Relaxed crystal structures

CaGeO2(O2) (Pmma), relaxed in r2SCAN:
{"group": "Pmma", "cell": {"a": 7.358, "b": 3.715, "c": 4.682}, "sites": [["Ca", "2e", 0.25, 0, 0.4036], ["Ge", "2b", 0, 0.5, 0], ["O", "2a", 0, 0, 0], ["O", "2f", 0.25, 0.5, 0.0979], ["O", "4j", 0.0759, 0.5, 0.602]]}

CaGeO2(O2) (P2/c), relaxed in r2SCAN:
{"group": "P2/c", "cell": {"a": 3.65, "b": 4.831, "c": 9.473, "beta": 99.03}, "sites": [["Ca", "2c", 0, 0.5, 0], ["Ge", "2f", 0.5, 0.0908, 0.25], ["O", "4g", 0.4466, 0.2757, 0.3984], ["O", "4g", 0.8778, 0.841, 0.3038]]}

CaGeO2(O2) (P-1), relaxed in r2SCAN:
{"group": "P-1", "cell": {"a": 8.107, "b": 7.571, "c": 16.892, "alpha": 84.86, "beta": 97.97, "gamma": 102.75}, "sites": [["Ca", "2i", 0.205, 0.3508, 0.3162], ["Ca", "2i", 0.2469, 0.8757, 0.3517], ["Ca", "2i", 0.5145, 0.2074, 0.2102], ["Ca", "2i", 0.8114, 0.5493, 0.1079], ["Ca", "2i", 0.8033, 0.0519, 0.0966], ["Ca", "2i", 0.5399, 0.712, 0.2199], ["Ge", "2i", 0.2, 0.3634, 0.117], ["Ge", "2i", 0.1948, 0.9126, 0.1297], ["Ge", "2i", 0.4099, 0.7126, 0.0215], ["Ge", "2i", 0.8367, 0.5504, 0.3221], ["Ge", "2i", 0.842, -0.0012, 0.3074], ["Ge", "2i", 0.6291, 0.2087, 0.4162], ["O", "2i", 0.5952, 0.7489, 0.0873], ["O", "2i", 0.3905, 0.741, -0.0814], ["O", "2i", 0.3306, 0.4433, 0.2029], ["O", "2i", 0.3263, 0.8763, 0.2171], ["O", "2i", -0.0146, 0.3428, 0.1149], ["O", "2i", -0.0226, 0.8381, 0.1196], ["O", "2i", 0.2844, 0.4858, 0.0317], ["O", "2i", 0.2708, 0.852, 0.0431], ["O", "2i", 0.2525, 0.1512, 0.1121], ["O", "2i", 0.4419, 0.1691, 0.3474], ["O", "2i", 0.6259, 0.1662, 0.518], ["O", "2i", 0.7164, 0.4812, 0.2312], ["O", "2i", 0.7095, 0.023, 0.2183], ["O", "2i", 0.0545, 0.5721, 0.3282], ["O", "2i", 0.0595, 0.065, 0.3059], ["O", "2i", 0.7312, 0.4403, 0.4025], ["O", "2i", 0.784, 0.1068, 0.3827], ["O", "2i", 0.7744, 0.7621, 0.3261], ["O", "2i", 0.4714, 0.6079, 0.4286], ["O", "2i", 0.424, 0.6324, 0.3564], ["O", "2i", 0.2495, 0.1533, 0.496], ["O", "2i", 0.2532, 0.3026, 0.4639], ["O", "2i", 1.007, 0.6809, 0.4924], ["O", "2i", 0.0201, 0.8315, 0.4608]]}

CaGeO2(O2) (P-1), relaxed in r2SCAN:
{"group": "P-1", "cell": {"a": 6.962, "b": 27.565, "c": 5.524, "alpha": 100.45, "beta": 98.68, "gamma": 90.33}, "sites": [["Ca", "2i", 0.088, -0.0243, 0.2446], ["Ca", "2i", 0.7213, 0.0776, 0.2658], ["Ca", "2i", 0.1761, 0.2342, 0.3024], ["Ca", "2i", 0.8218, 0.3467, 0.3023], ["Ca", "2i", 0.9849, 0.2785, 0.8051], ["Ca", "2i", 0.3646, 0.1829, 0.7858], ["Ge", "2i", 0.2287, 0.0997, 0.2525], ["Ge", "2i", 0.3987, 0.0519, 0.7416], ["Ge", "2i", 0.2729, 0.3597, 0.2944], ["Ge", "2i", 0.4668, 0.3203, 0.795], ["Ge", "2i", 0.8571, 0.1584, 0.805], ["Ge", "2i", 0.6874, 0.2078, 0.3145], ["O", "2i", 0.0381, 0.0567, 0.1663], ["O", "2i", 0.2205, 0.0056, 0.6541], ["O", "2i", 0.1853, 0.1577, 0.3972], ["O", "2i", 0.6203, 0.0352, 0.8711], ["O", "2i", 0.3405, 0.1027, 0.9783], ["O", "2i", 0.4219, 0.08, 0.4736], ["O", "2i", 0.1131, 0.3078, 0.1973], ["O", "2i", 0.3043, 0.2691, 0.7092], ["O", "2i", 0.1062, 0.4025, 0.3775], ["O", "2i", 0.7047, 0.309, 0.9073], ["O", "2i", 0.4018, 0.3651, 1.0436], ["O", "2i", 0.4747, 0.3477, 0.5235], ["O", "2i", 1.0486, 0.2011, 0.8868], ["O", "2i", 0.8613, 0.255, 0.3945], ["O", "2i", 0.8959, 0.1003, 0.6584], ["O", "2i", 0.4651, 0.2225, 0.18], ["O", "2i", 0.7493, 0.1562, 0.0825], ["O", "2i", 0.6673, 0.1812, 0.5896], ["O", "2i", 0.9742, 0.3729, 0.7618], ["O", "2i", 0.9452, 0.4087, 0.9161], ["O", "2i", 0.7146, 0.4412, 0.4142], ["O", "2i", 0.803, 0.4754, 0.5546], ["O", "2i", 0.4165, 0.4583, 0.7982], ["O", "2i", 0.3001, 0.4742, 0.9305]]}

CaGeO2(O2) (P-1), relaxed in r2SCAN:
{"group": "P-1", "cell": {"a": 8.09, "b": 7.535, "c": 18.498, "alpha": 78.29, "beta": 91.55, "gamma": 103.46}, "sites": [["Ca", "2i", 0.1384, 0.252, 0.3059], ["Ca", "2i", 0.1399, 0.7543, 0.3094], ["Ca", "2i", 0.4453, 0.139, 0.1908], ["Ca", "2i", 0.7723, 0.5178, 0.0971], ["Ca", "2i", 0.773, 0.0229, 0.0954], ["Ca", "2i", 0.4711, 0.639, 0.2072], ["Ge", "2i", 0.1596, 0.3317, 0.1105], ["Ge", "2i", 0.1531, 0.8795, 0.1133], ["Ge", "2i", 0.4036, 0.715, 0.0202], ["Ge", "2i", 0.7487, 0.4412, 0.2924], ["Ge", "2i", 0.7541, 0.8938, 0.2908], ["Ge", "2i", 0.5162, 0.0636, 0.3814], ["O", "2i", 0.5655, 0.7294, 0.083], ["O", "2i", 0.4208, 0.7719, -0.0748], ["O", "2i", 0.2681, 0.3701, 0.1904], ["O", "2i", 0.2637, 0.8173, 0.1926], ["O", "2i", -0.0541, 0.3146, 0.1062], ["O", "2i", -0.063, 0.8004, 0.1103], ["O", "2i", 0.2734, 0.4835, 0.0318], ["O", "2i", 0.2555, 0.85, 0.034], ["O", "2i", 0.2097, 0.1241, 0.0985], ["O", "2i", 0.3426, 0.0432, 0.3232], ["O", "2i", 0.4293, -0.0091, 0.474], ["O", "2i", 0.6405, 0.4027, 0.2118], ["O", "2i", 0.6453, -0.0413, 0.2108], ["O", "2i", -0.0353, 0.4637, 0.2925], ["O", "2i", -0.0274, -0.0294, 0.2895], ["O", "2i", 0.6397, 0.2912, 0.3711], ["O", "2i", 0.659, -0.0719, 0.3699], ["O", "2i", 0.6917, 0.6499, 0.2997], ["O", "2i", 0.328, 0.5442, 0.3219], ["O", "2i", 0.2348, 0.488, 0.3837], ["O", "2i", -0.0141, 0.1219, 0.4336], ["O", "2i", -0.0967, 0.1903, 0.4687], ["O", "2i", -0.0798, 0.6076, 0.4302], ["O", "2i", -0.2053, 0.6071, 0.464]]}

CaGeO2(O2) (P1), relaxed in r2SCAN:
{"group": "P1", "cell": {"a": 5.486, "b": 6.987, "c": 27.615, "alpha": 94.68, "beta": 92.19, "gamma": 97.52}, "sites": [["Ca", "1a", 0, 0, 0], ["Ca", "1a", 0.0388, 0.3447, 0.8956], ["Ca", "1a", 0.1116, 0.8766, 0.7443], ["Ca", "1a", 0.1573, 0.2186, 0.6422], ["Ca", "1a", 0.2311, 0.7435, 0.4874], ["Ca", "1a", 0.2917, 0.0784, 0.384], ["Ca", "1a", 0.4991, 0.1944, 0.951], ["Ca", "1a", 0.5602, 0.5292, 0.8474], ["Ca", "1a", 0.6338, 0.055, 0.6926], ["Ca", "1a", 0.6798, 0.3967, 0.5902], ["Ca", "1a", 0.7525, 0.9287, 0.4392], ["Ca", "1a", 0.7923, 0.2706, 0.3342], ["Ge", "1a", 0.0759, 0.8547, 0.8722], ["Ge", "1a", 0.0787, 0.3861, 0.7644], ["Ge", "1a", 0.1925, 0.7264, 0.6167], ["Ge", "1a", 0.1987, 0.253, 0.5092], ["Ge", "1a", 0.2893, 0.599, 0.3554], ["Ge", "1a", 0.5007, 0.6726, 0.9802], ["Ge", "1a", 0.5929, 0.0201, 0.8256], ["Ge", "1a", 0.5985, 0.5469, 0.7181], ["Ge", "1a", 0.7123, 0.8873, 0.5704], ["Ge", "1a", 0.7158, 0.4181, 0.4625], ["Ge", "1a", 0.8072, 0.7802, 0.3201], ["Ge", "1a", 0.9825, 0.4886, 0.0152], ["O", "1a", 0.0259, 0.187, 0.7224], ["O", "1a", 0.0481, 0.5099, 0.6317], ["O", "1a", 0.0581, 0.6461, 0.3105], ["O", "1a", 0.0591, 0.6001, 0.1883], ["O", "1a", 0.0773, 0.9439, 0.0988], ["O", "1a", 0.1013, 0.129, 0.2158], ["O", "1a", 0.1136, 0.3329, 0.056], ["O", "1a", 0.1202, 0.2326, 0.2532], ["O", "1a", 0.1273, 0.0384, 0.9184], ["O", "1a", 0.1537, 0.0568, 0.4661], ["O", "1a", 0.1816, 0.3641, 0.3656], ["O", "1a", 0.1868, 0.3541, 0.8215], ["O", "1a", 0.2112, 0.6889, 0.008], ["O", "1a", 0.2459, 0.9138, 0.6622], ["O", "1a", 0.2842, 0.9751, 0.1166], ["O", "1a", 0.2966, 0.2582, 0.0236], ["O", "1a", 0.3017, 0.2226, 0.5667], ["O", "1a", 0.3057, 0.5754, 0.7448], ["O", "1a", 0.361, 0.7702, 0.405], ["O", "1a", 0.3666, 0.8281, 0.8449], ["O", "1a", 0.4258, 0.4448, 0.4902], ["O", "1a", 0.43, 0.5033, 0.9302], ["O", "1a", 0.4855, 0.698, 0.5902], ["O", "1a", 0.4894, 0.0509, 0.7682], ["O", "1a", 0.4936, 0.0118, 0.3117], ["O", "1a", 0.54, 0.5215, 0.1294], ["O", "1a", 0.5451, 0.3597, 0.6727], ["O", "1a", 0.5797, 0.5801, 0.328], ["O", "1a", 0.6041, 0.9196, 0.5134], ["O", "1a", 0.6059, 0.9095, 0.9712], ["O", "1a", 0.6152, 0.1908, 0.2024], ["O", "1a", 0.6375, 0.2159, 0.8689], ["O", "1a", 0.6402, 0.3111, 0.2367], ["O", "1a", 0.664, 0.2342, 0.4163], ["O", "1a", 0.6712, 0.9318, 0.2789], ["O", "1a", 0.6757, 0.4081, 0.1157], ["O", "1a", 0.7329, 0.6243, 0.0245], ["O", "1a", 0.7426, 0.7637, 0.7033], ["O", "1a", 0.7653, 0.0864, 0.6125], ["O", "1a", 0.7944, 0.4922, 0.7688], ["O", "1a", 0.8619, 0.6334, 0.4472], ["O", "1a", 0.8796, 0.9156, 0.8224], ["O", "1a", 0.8872, 0.312, 0.9691], ["O", "1a", 0.904, 0.9595, 0.3656], ["O", "1a", 0.9123, 0.3577, 0.5124], ["O", "1a", 0.9172, 0.7079, 0.2023], ["O", "1a", 0.9289, 0.6402, 0.8878], ["O", "1a", 0.9965, 0.781, 0.5661]]}

CaGeO2(O2) (P1), relaxed in r2SCAN:
{"group": "P1", "cell": {"a": 8.125, "b": 7.548, "c": 17.513, "alpha": 78.55, "beta": 94.15, "gamma": 103.5}, "sites": [["Ca", "1a", 0.1561, 0.2488, 0.3221], ["Ca", "1a", -0.1663, -0.2766, -0.3199], ["Ca", "1a", 0.1596, 0.7526, 0.3245], ["Ca", "1a", -0.1668, -0.7842, -0.3167], ["Ca", "1a", 0.4603, 0.1335, 0.2038], ["Ca", "1a", -0.4683, -0.1598, -0.1991], ["Ca", "1a", 0.7779, 0.5073, 0.106], ["Ca", "1a", -0.7858, -0.5333, -0.1012], ["Ca", "1a", 0.7773, 0.0116, 0.1031], ["Ca", "1a", -0.7845, -0.0372, -0.0988], ["Ca", "1a", 0.4877, 0.6323, 0.2217], ["Ca", "1a", -0.495, -0.6577, -0.2179], ["Ge", "1a", 0.1653, 0.323, 0.1191], ["Ge", "1a", -0.173, -0.3482, -0.1148], ["Ge", "1a", 0.1615, 0.8728, 0.12], ["Ge", "1a", -0.1692, -0.8988, -0.1145], ["Ge", "1a", 0.4006, 0.7018, 0.0235], ["Ge", "1a", -0.4086, -0.727, -0.019], ["Ge", "1a", 0.7668, 0.4364, 0.3157], ["Ge", "1a", -0.7766, -0.463, -0.3099], ["Ge", "1a", 0.7768, 0.8934, 0.3068], ["Ge", "1a", -0.7839, -0.9189, -0.3039], ["Ge", "1a", 0.5422, 0.0623, 0.404], ["Ge", "1a", -0.5511, -0.0872, -0.4005], ["O", "1a", 0.5688, 0.7153, 0.0897], ["O", "1a", -0.5763, -0.7416, -0.0855], ["O", "1a", 0.4085, 0.7534, -0.0769], ["O", "1a", -0.4166, -0.7781, 0.0814], ["O", "1a", 0.2816, 0.366, 0.2035], ["O", "1a", -0.2894, -0.3894, -0.1994], ["O", "1a", 0.2773, 0.809, 0.204], ["O", "1a", -0.2854, -0.8342, -0.1984], ["O", "1a", -0.0484, 0.3028, 0.1162], ["O", "1a", 0.0408, -0.3282, -0.1115], ["O", "1a", -0.0541, 0.793, 0.116], ["O", "1a", 0.0465, -0.8189, -0.1116], ["O", "1a", 0.2666, 0.4736, 0.0357], ["O", "1a", -0.2743, -0.4992, -0.0315], ["O", "1a", 0.259, 0.8435, 0.0369], ["O", "1a", -0.2665, -0.869, -0.0317], ["O", "1a", 0.217, 0.1164, 0.1068], ["O", "1a", -0.2248, -0.142, -0.1019], ["O", "1a", 0.3681, 0.0424, 0.3393], ["O", "1a", -0.3776, -0.0627, -0.3355], ["O", "1a", 0.6589, 0.398, 0.228], ["O", "1a", -0.6662, -0.4253, -0.2228], ["O", "1a", 0.6568, -0.0532, 0.2223], ["O", "1a", -0.6654, 0.0262, -0.2191], ["O", "1a", -0.0174, 0.4555, 0.3198], ["O", "1a", 0.0078, -0.4844, -0.3127], ["O", "1a", -0.0061, -0.0293, 0.3021], ["O", "1a", -0.0009, 0.0016, -0.2994], ["O", "1a", 0.6558, 0.2937, 0.3965], ["O", "1a", -0.6665, -0.3179, -0.3904], ["O", "1a", 0.6986, -0.0504, 0.387], ["O", "1a", -0.7044, 0.0335, -0.3861], ["O", "1a", 0.7185, 0.6497, 0.3222], ["O", "1a", -0.7272, -0.6746, -0.3184], ["O", "1a", 0.497, -0.0122, 0.502], ["O", "1a", 0.3447, 0.5368, 0.3427], ["O", "1a", 0.3788, 0.6281, 0.4012], ["O", "1a", 0.6495, 0.4229, 0.6629], ["O", "1a", 0.673, 0.6511, 0.559], ["O", "1a", 0.5969, 0.4823, 0.585], ["O", "1a", 0.2919, 0.2969, 0.4526], ["O", "1a", -0.0295, 0.1199, 0.4679], ["O", "1a", -0.0997, 0.0484, 0.528], ["O", "1a", 0.0317, -0.229, 0.5309], ["O", "1a", 0.1007, 0.8391, 0.4701], ["O", "1a", -0.0322, 0.4378, 0.4856], ["O", "1a", -0.1262, 0.377, 0.5392], ["O", "1a", 0.3293, 0.4302, 0.4844]]}

CaGeO2(O2) (R3), relaxed in r2SCAN:
{"group": "R3", "cell": {"a": 15.773, "c": 6.943}, "sites": [["Ca", "9b", 0.44, 0.3807, -0.055], ["Ca", "9b", -0.4393, -0.3848, 0.1612], ["Ge", "9b", 0.2247, 0.1647, 0.0854], ["Ge", "9b", -0.2278, -0.1652, 0.0223], ["O", "9b", 0.1357, 0.1775, -0.0539], ["O", "9b", -0.1349, -0.1749, 0.1525], ["O", "9b", 0.3217, 0.2065, -0.079], ["O", "9b", -0.3244, -0.207, 0.1868], ["O", "9b", 0.2506, 0.2346, 0.2909], ["O", "9b", -0.26, -0.2372, -0.1816], ["O", "9b", 0.094, -0.0087, 0.5181], ["O", "9b", 0.124, 0.0418, 0.6621]]}

CaGeO2(O2) (P1), relaxed in r2SCAN:
{"group": "P1", "cell": {"a": 6.904, "b": 9.291, "c": 9.33, "alpha": 114.06, "beta": 103.47, "gamma": 104.75}, "sites": [["Ca", "1a", 0, 0, 0], ["Ca", "1a", 0.0243, 0.3514, 0.3531], ["Ca", "1a", 0.1668, 0.6663, 0.8497], ["Ca", "1a", 0.3543, 0.5001, 0.1758], ["Ca", "1a", 0.6686, 0.8539, 0.1769], ["Ca", "1a", 0.8591, 0.6863, 0.501], ["Ge", "1a", 0.2421, 0.886, 0.2829], ["Ge", "1a", 0.3827, 0.7835, 0.5716], ["Ge", "1a", 0.4839, 0.2827, 0.3861], ["Ge", "1a", 0.5371, 0.0714, 0.9658], ["Ge", "1a", 0.6394, 0.5686, 0.7791], ["Ge", "1a", 0.7779, 0.467, 0.07], ["O", "1a", 0.0066, 0.4449, 0.1632], ["O", "1a", 0.016, 0.9131, 0.1942], ["O", "1a", 0.0706, 0.2953, 0.8566], ["O", "1a", 0.1789, 0.6406, 0.5868], ["O", "1a", 0.2148, 0.8494, 0.4524], ["O", "1a", 0.2666, 0.268, 0.2328], ["O", "1a", 0.2854, 0.9518, 0.9432], ["O", "1a", 0.3032, 0.1772, 0.6858], ["O", "1a", 0.3073, 0.7324, 0.1414], ["O", "1a", 0.4429, 0.4016, 0.5757], ["O", "1a", 0.4729, 0.1762, 0.6751], ["O", "1a", 0.474, 0.079, 0.359], ["O", "1a", 0.5008, 0.6569, 0.8971], ["O", "1a", 0.526, 0.6986, 0.4563], ["O", "1a", 0.547, 0.2781, 0.0045], ["O", "1a", 0.5751, 0.9604, 0.7719], ["O", "1a", 0.714, 0.623, 0.2096], ["O", "1a", 0.7368, 0.3998, 0.4079], ["O", "1a", 0.7551, 0.0838, 0.1167], ["O", "1a", 0.7959, 0.4898, 0.8909], ["O", "1a", 0.8468, 0.7113, 0.7669], ["O", "1a", 0.8686, 0.0767, 0.5119], ["O", "1a", 0.9399, 0.2276, 0.5581], ["O", "1a", 0.9987, 0.1441, 0.8102]]}

CaGeO2(O2) (P-1), relaxed in r2SCAN:
{"group": "P-1", "cell": {"a": 9.274, "b": 9.425, "c": 13.83, "alpha": 75.94, "beta": 76.68, "gamma": 115.79}, "sites": [["Ca", "2i", 0.8206, 0.3256, 0.5077], ["Ca", "2i", 0.8169, 0.3298, 0.0058], ["Ca", "2i", -0.3112, 0.5137, 0.6682], ["Ca", "2i", -0.3131, 0.5087, 0.1682], ["Ca", "2i", -0.5123, -0.828, 0.9175], ["Ca", "2i", -0.5052, -0.8284, 0.4155], ["Ge", "2i", 0.3949, 0.1091, 0.6807], ["Ge", "2i", 0.3869, 0.1021, 0.1838], ["Ge", "2i", -0.1045, 0.295, 0.7356], ["Ge", "2i", -0.1037, 0.2865, 0.2378], ["Ge", "2i", -0.2882, -0.3874, 0.8808], ["Ge", "2i", -0.2884, -0.3939, 0.3819], ["O", "2i", 0.3002, 0.2113, 0.6142], ["O", "2i", 0.3025, 0.2085, 0.1096], ["O", "2i", -0.2116, 0.0999, 0.7159], ["O", "2i", -0.2246, 0.094, 0.2188], ["O", "2i", -0.0979, -0.3087, 0.7624], ["O", "2i", -0.1008, -0.3287, 0.2662], ["O", "2i", 0.5301, 0.0943, 0.578], ["O", "2i", 0.5261, 0.0901, 0.0809], ["O", "2i", -0.0882, 0.4467, 0.6255], ["O", "2i", -0.0884, 0.4391, 0.1282], ["O", "2i", -0.4474, -0.5327, 0.8497], ["O", "2i", -0.4491, -0.5374, 0.3509], ["O", "2i", 0.5035, 0.227, 0.7449], ["O", "2i", 0.4873, 0.222, 0.2498], ["O", "2i", -0.2234, 0.2799, 0.8574], ["O", "2i", -0.2195, 0.2671, 0.362], ["O", "2i", -0.2653, -0.479, 0.9955], ["O", "2i", -0.2644, -0.4819, 0.4969], ["O", "2i", 0.0063, -0.1473, 0.5107], ["O", "2i", 0.1304, -0.0304, 0.5121], ["O", "2i", 0.1309, -0.0755, 0.0303], ["O", "2i", 0.0167, -0.1771, 0.0104], ["O", "2i", 0.1838, 0.1466, -0.1258], ["O", "2i", 0.0674, 0.0451, -0.1414]]}

CaGeO2(O2) (P212121), relaxed in r2SCAN:
{"group": "P2_12_12_1", "cell": {"a": 7.971, "b": 10.397, "c": 10.414}, "sites": [["Ca", "4a", 0.0222, 0.1366, 0.1844], ["Ca", "4a", 0.165, 0.8021, 0.9186], ["Ca", "4a", 0.224, 0.5644, 0.5965], ["Ge", "4a", 0.041, 0.2909, 0.8643], ["Ge", "4a", 0.1289, 0.0466, 0.7057], ["Ge", "4a", 0.2133, 0.8814, 0.4656], ["O", "4a", 0.0148, 0.2214, 0.4093], ["O", "4a", 0.1284, 0.6601, 0.1127], ["O", "4a", 0.0161, 0.3814, 0.019], ["O", "4a", 0.0335, 0.4373, 0.7552], ["O", "4a", 0.0334, 0.1974, 0.7078], ["O", "4a", 0.0494, 0.1289, 0.957], ["O", "4a", 0.1325, 0.4424, 0.3014], ["O", "4a", 0.2055, 0.4144, 0.412], ["O", "4a", 0.2014, 0.7908, 0.6333], ["O", "4a", 0.2113, 0.9892, 0.3183], ["O", "4a", 0.2281, 0.721, 0.3813], ["O", "4a", 0.2411, 0.0368, 0.5613]]}

CaGeO2(O2) (P21/c), relaxed in r2SCAN+rVV10:
{"group": "P2_1/c", "cell": {"a": 5.905, "b": 9.213, "c": 5.437, "beta": 116.63}, "sites": [["Ca", "4e", 0.116, 0.0971, 0.2887], ["Ge", "4e", 0.4687, 0.6524, 0.4493], ["O", "4e", 0.1909, 0.714, 0.8642], ["O", "4e", 0.2286, 0.6035, 0.0703], ["O", "4e", 0.2965, 0.0051, 0.0151], ["O", "4e", 0.3635, 0.2257, 0.6967]]}
